Relaxed point defects in Nd6InSi2 (Immm)

Each is one defect in a periodic cell, named by the atoms that it adds and removes. Nearby atoms may have rearranged, and its site needn't be the most stable one. Unless it was free, the lattice is the bulk crystal's, which may come from another functional.

One interstitial H atom (HIn4Nd24Si8, net moment 1.4 μB), relaxed in r2SCAN with the lattice free:
37
Lattice="-9.834 -0.0042 -0.0133 -0.0043 -10.1457 -0.0083 0.0142 0.0087 10.622" pbc="T T T"
Nd -2.69 -8.295 0.02
Si -9.783 -6.358 -0.018
In -4.89 -5.121 0.005
Nd -7.089 -1.884 0.024
Nd -2.686 -1.877 -0.001
Si -4.895 -0.007 1.199
Nd -7.776 -5.081 1.901
Nd -1.973 -5.104 1.909
Nd -9.794 -8.106 2.517
Nd -0.009 -2.088 2.547
Nd -4.899 -7.172 2.786
Nd -4.845 -3.04 2.777
Nd -6.913 -0.051 3.41
Nd -2.881 -0.024 3.416
Si -9.793 -5.125 4.112
Si -4.909 -8.92 5.321
Nd -7.611 -7.002 5.321
Nd -2.169 -6.979 5.296
In -4.896 -5.114 5.342
Nd -2.168 -3.251 5.325
Nd -7.6 -3.248 5.287
Si -4.903 -1.306 5.329
In -9.798 -0.011 5.307
Si -9.791 -5.119 6.491
Nd -2.866 -0.051 7.225
Nd -6.915 -0.03 7.24
Nd -4.819 -7.196 7.873
Nd -4.885 -3.036 7.881
H -7.339 -7.635 7.962
Nd -0.025 -8.069 8.065
Nd -9.789 -2.087 8.052
Nd -7.759 -5.093 8.693
Nd -1.974 -5.069 8.722
Si -4.883 -0.004 9.442
Nd -7.067 -8.268 10.603
Si -9.77 -3.817 10.604
In -9.778 -0.01 10.591

One In vacancy (In5Nd36Si12, net moment 0.6 μB), relaxed in r2SCAN:
53
Lattice="0 10.1668 0 0 0 -10.6165 -14.7522 -15.2503 15.9248" pbc="T T T"
Nd 0 2.001 -8.122
Nd 0 8.166 -8.122
Nd -2.912 0 -7.188
Si 0 5.083 -6.499
In 0 0 -5.308
Nd -2.181 3.209 -5.308
In -4.901 5.083 -5.308
Nd -2.181 6.958 -5.308
Si 0 5.083 -4.117
Nd -2.912 0 -3.428
Nd -4.862 -2.997 -2.726
Nd -4.862 2.997 -2.726
Nd 0 2.001 -2.494
Nd 0 8.166 -2.494
Nd -7.801 -5.083 -1.92
Nd -2.005 5.083 -1.896
Si -4.916 0 -1.192
Si -9.797 -6.368 0
In -4.944 -5.083 0
Si -9.797 -3.799 0
Nd -7.149 -1.869 0
Nd -2.572 -1.732 0
Nd -2.572 1.732 0
Nd -7.149 1.869 0
Si 0 3.731 0
Si 0 6.436 0
Si -4.916 0 1.192
Nd -7.801 -5.083 1.92
Nd -2.005 5.083 1.896
Nd -9.89 -8.08 2.582
Nd -9.89 -2.087 2.582
Nd -4.862 -2.997 2.726
Nd -4.862 2.997 2.726
Nd -12.748 -10.167 3.412
Nd -6.951 0 3.388
Si -9.836 -5.083 4.116
Nd -7.603 -6.952 5.308
Nd -12.18 -6.816 5.308
Nd -12.18 -3.351 5.308
Nd -7.603 -3.215 5.308
Si -4.955 -1.285 5.308
In -9.809 0 5.308
Si -4.955 1.285 5.308
Si -9.836 -5.083 6.5
Nd -12.748 -10.167 7.205
Nd -6.951 0 7.228
Nd -9.89 -8.08 8.034
Nd -9.89 -2.087 8.034
Nd -11.84 -5.083 8.736
Nd -12.571 -12.041 10.617
In -9.851 -10.167 10.617
Nd -12.571 -8.292 10.617
Nd -11.84 -5.083 12.497
